Relaxed structures: amorphous Si52La38Ca10 oxynitride with 20% N

A learned potential made each cell by melting and quenching, and DFT then relaxed it at 0 K.

A cell of the glass, with its volume free (Ca4La14N12O47Si20), relaxed in r2SCAN+rVV10:
97
Lattice="11.0996 0 0 0 11.0996 0 0 0 11.0996" pbc="T T T"
O 10.862 1.448 0.074
O 0.557 4.917 0.255
O 3.643 0.604 0.371
N 7.177 3.274 0.443
O 8.409 0.249 0.612
O 5.688 7.762 0.609
N 1.484 9.023 0.557
Si 7.255 10.217 0.718
Si 8.276 4.522 0.852
Si 4.079 2.019 0.989
O 8.013 8.77 1.017
La 4.111 9.543 1.236
La 10.546 10.173 1.18
O 2.795 2.981 1.375
Si 7.024 7.423 1.441
N 7.82 5.981 1.522
La 1.498 6.917 1.634
O 9.233 3.653 1.891
La 0.345 2.986 1.971
O 6.364 10.524 2.007
N 5.067 1.963 2.348
O 10.527 8.007 2.266
La 7.523 1.816 2.43
O 0.582 0.527 2.79
O 5.121 5.488 2.78
N 3.421 7.771 2.754
O 6.407 7.749 3.018
O 1.423 4.618 3.255
O 3.818 10.732 3.345
O 9.216 11.076 3.29
Si 4.797 7.008 3.362
La 3.682 3.876 3.536
Si 4.751 0.911 3.692
Si 10.311 7.4 3.748
Ca 7.47 9.783 3.941
Si 10.58 0.528 3.995
O 9.837 5.865 3.984
La 7.357 5.497 4.167
O 6.193 0.532 4.407
O 10.322 2.138 4.367
O 0.719 7.476 4.397
O 9.162 8.259 4.534
O 7.866 3.126 4.556
La 2.148 9.552 4.574
O 4.1 1.912 4.806
N 4.989 6.855 5.031
O 0.036 10.77 5.237
La 0.642 5.236 5.352
Si 9.115 2.594 5.481
N 3.164 4.654 5.817
O 8.578 1.247 6.216
Si 4.6 5.63 6.182
O 7.828 6.695 6.218
Si 8.734 8.029 6.16
N 5.958 4.535 6.292
O 7.816 9.377 6.261
O 3.299 9.803 6.341
La 6.018 2.005 6.413
N 9.726 3.725 6.592
La 5.221 8.73 6.633
O 1.229 3.12 6.814
Si 2.829 3.536 7.056
N 10.075 8.015 7.14
La 9.885 10.651 7.296
O 3.811 2.316 7.44
O 1.322 6.571 7.587
N 4.206 6.637 7.571
Si 10.889 3.106 7.691
La 7.476 5.102 7.922
O 5.775 10.986 7.997
Si 0.08 7.482 8.243
Si 2.778 6.167 8.336
O 2.77 4.514 8.376
N 10.632 1.638 8.495
O 6.504 8.527 8.668
O 11.097 4.273 8.833
O 6.795 2.792 8.899
O 0.833 8.756 8.882
Si 6.778 10.1 8.957
O 8.283 10.689 8.979
La 3.692 0.633 9.091
O 10.568 6.674 9.547
O 1.952 2.268 9.716
O 3.392 9.384 9.724
O 1.277 10.954 9.677
Si 0.627 1.375 9.789
O 5.906 5.057 9.782
Ca 5.001 7.178 9.771
O 2.76 6.477 9.942
Ca 8.635 1.737 9.987
Si 10.643 5.149 10.105
Si 1.791 9.384 10.056
Si 6.133 3.514 10.249
Ca 2.683 4.186 10.527
O 9.123 4.688 10.477
O 6.244 10.339 10.53
O 4.678 2.791 10.682

A cell of the glass, with its volume free (Ca4La16N12O50Si20), relaxed in r2SCAN+rVV10:
102
Lattice="11.2262 0 0 0 11.2262 0 0 0 11.2262" pbc="T T T"
Ca 2.788 0.186 0.036
O 8.852 2.538 0.023
O 6.181 2.732 0.119
Si 0.693 8.505 0.103
La 5.941 5.428 0.539
Si 9.013 8.875 0.504
O 0.862 1.421 0.596
La 11.049 3.659 0.721
Si 4.676 2.387 0.785
La 6.395 10.54 0.78
N 1.881 7.659 0.917
Si 2.758 6.223 0.954
Si 7.583 2.57 1.054
N 10.553 8.575 1.144
O 4.687 0.893 1.403
N 1.753 4.958 1.545
O 7.43 1.15 1.829
N 4.241 3.614 1.82
N 7.942 8.851 1.805
O 4.079 6.518 1.877
N 7.469 3.911 2.094
Si 1.113 1.094 2.176
Ca 0.231 6.693 2.447
O 2.228 11.169 2.357
Si 2.684 3.857 2.519
O 6.678 6.574 2.495
O 10.056 4.98 2.642
O 10.833 0.574 2.659
N 1.577 2.545 2.905
Si 6.908 8.115 2.91
La 3.065 8.855 2.874
O 5.559 9.055 2.904
Si 8.721 4.201 3.201
O 9.5 2.7 3.386
La 9.714 9.407 3.54
La 5.355 5.065 3.767
Si 10.017 1.263 3.926
O 2.934 4.474 4.032
O 1.865 7.163 4.083
O 0.771 9.724 4.142
O 8.825 0.226 4.2
La 6.637 1.264 4.187
O 7.624 8.203 4.423
La 0.472 3.917 4.736
N 8.215 4.659 4.748
La 2.943 0.995 4.757
O 10.629 7.14 4.848
O 3.646 9.978 4.783
O 4.814 2.49 5
O 11.058 1.558 5.1
Si 0.969 7.112 5.414
O 5.054 6.437 5.451
Si 0.743 9.876 5.727
La 5.2 8.778 5.855
O 6.224 10.956 5.9
O 7.604 2.244 6.09
O 1.971 2.776 6.09
La 8.62 6.7 6.146
O 10.331 10.044 6.062
Si 8.29 3.719 6.201
O 1.181 5.748 6.301
O 1.176 8.423 6.42
O 1.601 11.009 6.464
La 3.929 4.098 6.587
O 9.884 3.621 6.726
N 7.481 4.684 7.337
La 0.414 1.762 7.504
Si 9.728 10.311 7.577
La 6.553 0.773 7.757
O 8.765 8.998 7.761
O 8.975 0.468 7.946
O 4.277 9.435 8.034
O 4.548 2.102 8.095
O 7.058 7.226 8.107
O 9.911 6.302 8.312
N 4.943 5.418 8.486
Si 6.61 5.579 8.45
Ca 1.983 9.558 8.488
O 11.043 10.413 8.501
O 2.457 3.58 8.614
O 2.675 7.051 8.589
La 1.041 5.444 8.665
O 2.256 0.938 9.033
Si 7.736 8.494 8.981
Si 3.259 2.224 9.085
Ca 9.042 3.996 9.164
Si 3.984 6.479 9.34
Si 5.037 9.235 9.449
N 6.659 9.717 9.356
O 10.967 2.843 9.531
Si 9.964 6.86 9.849
O 7.286 5.297 9.921
O 0.194 7.669 9.926
O 4.937 7.661 9.991
N 8.687 7.894 10.3
La 10.448 0.493 10.433
O 3.711 2.3 10.667
O 10.299 5.492 10.681
O 3.389 5.715 10.706
O 1.159 9.943 10.746
O 4.4 10.09 10.662
O 8.776 10.413 11.177

A cell of the glass, with its volume free (Ca4La14N12O47Si20), relaxed in r2SCAN+rVV10:
97
Lattice="11.0218 0 0 0 11.0218 0 0 0 11.0218" pbc="T T T"
O 10.576 2.489 0.019
O 8.247 8.513 0.012
O 9.469 0.112 0.27
O 7.39 2.046 0.299
O 0.578 9.12 0.288
Si 5.886 2.587 0.536
Si 7.596 7.178 0.697
Ca 2.754 8.455 0.654
O 5.05 1.254 1.027
N 6.005 7.285 1.303
N 4.557 9.724 1.299
O 10.88 5.752 1.437
O 5.893 3.749 1.667
O 8.785 4.225 1.671
N 2.556 0.934 1.808
La 1.996 5.172 1.878
Si 4.066 0.209 1.982
O 8.592 6.923 2.002
La 10.02 9.377 1.95
Ca 9.634 2.128 2.05
Si 5.736 8.868 2.205
O 7.08 9.823 2.194
Si 9.524 5.54 2.258
O 1.593 7.736 2.369
O 0.805 3.009 2.683
O 3.98 6.007 2.916
Si 5.483 6.589 2.85
N 0.154 0.363 3.145
Si 1.497 1.494 3.055
Si 5.995 3.764 3.29
O 4.532 0.102 3.521
O 6.321 5.355 3.635
N 5.624 8.049 3.739
O 4.572 3.158 3.754
O 7.2 2.847 3.883
O 9.63 5.542 3.869
Si 1.2 7.551 3.897
O 10.728 8.15 4.223
O 8.912 10.37 4.157
O 1.458 5.957 4.276
O 9.51 1.968 4.426
Si 10.139 0.385 4.469
La 6.534 10.825 4.543
N 2.165 1.81 4.618
La 0.143 4.065 4.905
Si 3.636 2.585 5.026
La 8.377 7.442 5.014
O 2.218 8.328 4.959
Si 8.148 2.565 5.266
Ca 3.166 10.635 5.292
La 3.755 6.41 5.442
O 4.526 1.443 5.831
O 10.651 0.173 6.004
N 8.821 3.884 6.023
N 3.467 4.016 5.95
N 7.41 1.377 6.158
O 6.761 9.213 6.263
La 0.498 8.891 6.586
O 9.242 8.651 6.758
O 7.926 6.294 7.025
O 11.002 6.603 7.005
O 5.332 6.971 7.054
N 0.918 4.002 7.277
Si 8.26 4.732 7.31
N 4.269 9.403 7.273
Si 2.66 3.945 7.442
Si 5.716 8.57 7.357
O 2.048 10.737 7.351
Ca 0.809 1.558 7.457
La 8.538 10.866 7.468
La 5.502 1.991 7.875
Si 0.166 5.326 7.964
O 2.885 2.495 8.189
O 7.091 4.14 8.308
Si 3.273 10.202 8.326
O 9.587 4.966 8.418
N 3.254 5.249 8.378
O 9.778 1.424 8.817
La 8.967 7.559 8.802
O 6.519 8.396 8.82
O 10.654 9.367 8.829
O 6.854 0.462 8.854
La 5.423 5.96 9.212
O 3.999 0.271 9.296
O 0.786 5.897 9.386
O 2.306 9.279 9.403
Si 2.344 5.458 9.788
Si 0.794 9.755 9.873
O 0.818 0.403 9.97
O 5.14 3.154 10.241
Si 10.319 1.078 10.303
La 8.711 3.806 10.387
O 7.694 6.037 10.54
La 2.82 1.938 10.581
O 2.168 4.132 10.738
O 3.154 6.478 10.756
La 6.674 10.5 10.801

A cell of the glass, with its volume free (Ca4La14N12O47Si20), relaxed in r2SCAN+rVV10:
97
Lattice="11.0909 0 0 0 11.0909 0 0 0 11.0909" pbc="T T T"
O 5.302 1.036 0.036
O 6.796 9.786 0.146
O 9.139 0.976 0.203
O 9.585 3.648 0.197
O 2.441 6.419 0.246
Si 4.02 0.181 0.547
La 8.966 8.804 0.607
Ca 5.715 3.061 0.948
Si 9.262 2.31 1.149
O 1.747 3.134 1.13
O 5.81 5.287 1.154
Si 5.636 6.894 1.155
O 0.152 9.839 1.267
La 2.322 8.661 1.363
O 7.818 2.755 1.79
La 8.376 5.415 1.75
O 9.995 7.188 1.83
O 4.337 7.464 1.924
O 6.938 7.501 1.965
La 2.821 5.117 2.052
N 4.044 10.91 2.21
N 10.413 2.088 2.348
Si 0.98 2.532 2.444
O 8.328 9.865 2.782
O 1.597 1.049 2.868
O 1.419 7.026 2.891
Si 10.889 7.003 3.134
La 6.241 9.391 3.258
Si 2.891 0.166 3.41
O 10.444 5.454 3.476
La 10.53 10.66 3.477
N 1.416 3.631 3.684
O 2.073 9.838 3.68
O 4.243 5.014 3.968
Ca 8.519 2.568 4.108
O 7.896 4.697 4.069
O 10.608 8.161 4.253
Si 0.241 4.523 4.523
O 3.496 1.002 4.697
Si 4.729 6.155 5.022
N 4.089 7.703 4.952
O 6.33 6.313 5.267
La 1.722 8.108 5.342
N 9.311 0.415 5.367
O 6.75 1.482 5.428
O 10.327 3.559 5.354
O 1.086 5.621 5.406
Si 7.706 5.433 5.492
La 3.006 3.51 5.603
O 8.847 6.376 6.118
N 5.961 9.476 6.079
Ca 9.353 8.562 6.182
Si 7.996 0.867 6.305
Si 4.546 8.58 6.341
O 0.738 10.409 6.334
O 4.08 5.455 6.418
La 4.795 0.655 6.635
O 7.328 4.374 6.736
La 11.005 1.702 6.817
N 3.293 9.635 6.754
O 8.656 2.152 7.243
O 1.43 3.427 7.17
Ca 0.076 5.442 7.414
Si 1.989 10.445 7.397
O 11.03 7.879 7.533
N 7.383 0.026 7.631
O 4.837 7.549 7.637
Si 6.779 9.563 7.569
O 2.321 0.904 7.758
O 4.382 2.886 7.782
Si 8.043 3.496 7.944
Si 4.052 6.145 7.943
O 7.852 8.42 7.901
N 9.292 4.407 8.61
N 2.542 6.103 8.562
O 5.274 5.284 8.67
La 7.539 6.346 8.831
O 1.397 9.791 8.82
Si 0.173 8.665 8.924
O 5.737 9.68 8.901
Si 5.266 3.639 8.951
N 6.85 3.093 9.117
O 10.935 2.314 9.42
La 2.301 2.972 9.399
O 10.081 9.578 9.583
Si 10.359 3.861 9.815
La 7.293 0.73 9.888
N 0.614 4.84 9.873
Si 1.595 6.205 9.954
O 0.682 7.619 10.067
O 4.381 3.537 10.318
Si 5.566 9.123 10.425
La 0.351 0.268 10.684
O 5.609 7.504 10.66
O 8.372 6.653 10.808
O 4.139 9.706 10.948
O 2.62 0.693 10.992

A cell of the glass, with its volume free (Ca3La16N12O49Si20), relaxed in r2SCAN+rVV10:
100
Lattice="11.1654 0 0 0 11.1654 0 0 0 11.1654" pbc="T T T"
O 2.536 9.512 0.018
La 0.634 4.335 0.158
O 8.884 8.061 0.204
N 5.758 10.834 0.162
O 4.805 2.35 0.314
O 3.091 7.013 0.428
Si 1.855 8.096 0.499
Si 9.106 0.111 0.712
O 8.432 1.581 0.777
Si 0.451 1.4 1.331
O 2.625 4.271 1.297
N 10.624 0.051 1.511
O 2.039 1.002 1.565
O 9.006 5.244 1.589
Si 8.283 8.434 1.704
N 8.036 10.157 1.728
Si 6.331 10.771 1.726
O 6.824 7.64 1.753
O 0.334 5.887 1.875
O 0.054 2.765 2.14
La 7.61 3.17 2.121
O 5.421 4.548 2.149
O 1.51 8.332 2.062
La 3.786 2.493 2.327
Ca 2.798 10.167 2.415
Si 10.024 6.203 2.501
N 5.229 9.646 2.501
O 6.257 0.985 2.651
Ca 2.432 6.282 2.685
N 9.395 7.789 2.778
Si 5.863 8.181 3.017
Si 5.329 5.341 3.564
N 4.743 6.988 3.553
La 10.23 10.023 3.629
O 3.732 0.448 4.012
O 10.244 5.705 4.074
O 1.223 10.945 4.143
O 8.897 2.5 4.189
O 3.935 4.586 4.197
O 6.893 8.549 4.233
La 11.061 3.487 4.253
O 6.729 5.129 4.339
N 2.259 2.591 4.535
Si 2.322 0.882 4.67
La 5.948 10.777 4.74
O 2.443 7.011 5.033
O 8.555 0.016 5.139
Si 4.056 7.331 5.243
Si 3.54 3.427 5.3
La 8.554 7.244 5.3
O 10.63 8.456 5.419
Si 9.031 1.53 5.501
O 4.928 2.615 5.609
N 4.114 8.982 5.715
Ca 0.465 6.413 5.864
N 10.667 1.763 6.042
O 4.926 6.344 6.176
O 2.198 0.602 6.3
O 8.997 5.107 6.383
La 1.466 9.261 6.467
La 6.487 4.702 6.696
O 8.114 2.022 6.789
O 3.196 3.938 6.835
O 0.732 4.53 6.892
O 7.55 9.093 6.884
Si 0.743 1.193 7.051
O 5.358 10.91 7.151
Si 4.427 9.529 7.276
La 4.197 1.757 7.811
La 9.867 3.717 7.796
O 0.325 10.967 7.813
Si 1.874 3.895 7.873
O 7.334 6.633 7.938
O 0.862 7.368 7.899
Si 6.909 8.16 8.021
La 7.82 0.083 8.156
N 1.442 2.265 8.154
O 5.305 8.478 8.215
O 3.092 9.783 8.157
O 5.275 3.848 8.787
O 7.84 3.936 8.813
O 9.868 8.209 9.023
Si 11.133 7.156 9.213
O 2.233 4.57 9.304
N 6.336 1.55 9.366
O 10.47 5.675 9.505
O 7.419 8.855 9.452
Si 6.594 3.205 9.574
O 3.776 0.705 9.814
La 1.496 0.115 9.925
Si 8.967 9.058 10.068
N 9.218 10.676 10.252
La 7.903 5.927 10.432
O 5.763 6.632 10.47
Si 5.199 1.04 10.591
O 0.698 7.649 10.602
La 4.815 8.693 10.684
O 0.438 1.962 10.928
La 4.281 4.905 10.851
O 6.783 3.943 11.027

A cell of the glass, with its volume free (Ca4La14N12O47Si20), relaxed in r2SCAN+rVV10:
97
Lattice="11.0894 0 0 0 11.0894 0 0 0 11.0894" pbc="T T T"
Si 4.35 9.212 0.115
O 7.238 9.36 0.124
O 3.946 5.344 0.205
Si 5.386 6.22 0.201
O 0.044 2.019 0.614
La 1.593 4.147 0.622
La 0.396 9.119 0.559
N 5.493 2.325 0.743
O 9.153 0.383 0.867
La 8.684 4.454 0.897
O 1.427 6.705 1.037
La 3.54 0.935 1.354
O 6.167 6.449 1.584
O 4.468 9.493 1.807
Ca 7.588 8.285 1.958
O 10.659 3.815 2.211
O 9.928 8.542 2.221
Si 0.093 2.277 2.303
Si 6.111 2.507 2.309
N 7.824 2.316 2.444
O 8.941 6.16 2.358
O 1.976 9.915 2.411
Si 8.78 0.854 2.478
O 1.749 2.232 2.461
Si 1.771 6.465 2.635
O 2.478 5.006 2.821
O 3.067 7.501 2.954
Si 3.311 9.118 2.974
O 7.865 10.71 3.023
N 10.34 1.08 3.141
Si 9.966 7.182 3.109
O 5.153 1.434 3.216
O 5.803 3.929 3.16
Ca 5.007 6.231 3.453
N 0.431 6.795 3.636
O 6.497 8.004 3.869
La 3.582 3.127 4.317
La 0.949 10.806 4.323
N 3.753 9.653 4.49
La 6.086 10.529 4.509
O 9.113 7.548 4.578
La 7.469 3.912 4.897
N 2.421 1.243 5.079
Si 7.483 7.625 5.115
O 4.133 5.135 5.332
O 9.632 4.675 5.644
O 0.141 2.533 5.732
O 7.083 6.136 5.67
O 1.53 8.826 5.808
O 5.782 2.807 6.037
La 0.018 6.971 5.978
Si 3.153 9.015 5.966
O 7.281 8.882 6.095
O 3.894 7.545 6.168
Si 1.563 1.886 6.314
Si 10.232 3.506 6.553
Si 3.775 5.998 6.616
O 6.188 0.311 6.667
O 2.35 3.215 6.937
O 2.108 5.799 7.038
O 8.995 2.513 7.094
Si 5.722 1.741 7.308
O 1.03 0.815 7.409
O 3.582 9.743 7.362
O 10.267 8.843 7.505
Ca 5.908 9.438 7.782
N 0.021 4.156 7.884
Si 1.691 4.379 7.857
La 9.873 0.07 7.962
O 4.527 5.709 8.006
O 4.273 1.608 8.073
Ca 6.851 5.843 8.208
O 10.072 6.476 8.344
N 6.685 2.301 8.624
Si 8.29 2.795 8.681
O 7.114 7.843 8.903
Si 10.414 7.986 8.855
O 7.864 10.289 8.933
La 2.623 0.148 9.044
N 8.54 4.413 8.984
Si 10.093 4.965 9.048
O 2.266 4.54 9.336
O 0.789 7.998 9.484
N 9.136 1.781 9.742
La 4.652 3.44 9.811
La 2.826 6.926 9.768
Si 7.86 8.901 9.815
N 0.033 10.925 10.007
O 9.417 8.375 10.099
O 6.326 5.263 10.361
O 4.839 10.629 10.521
O 10.654 4.976 10.562
La 6.996 0.677 10.729
O 2.837 2.035 10.652
N 4.828 7.727 10.666
Si 10.22 1.016 10.793
O 2.734 9.35 10.834
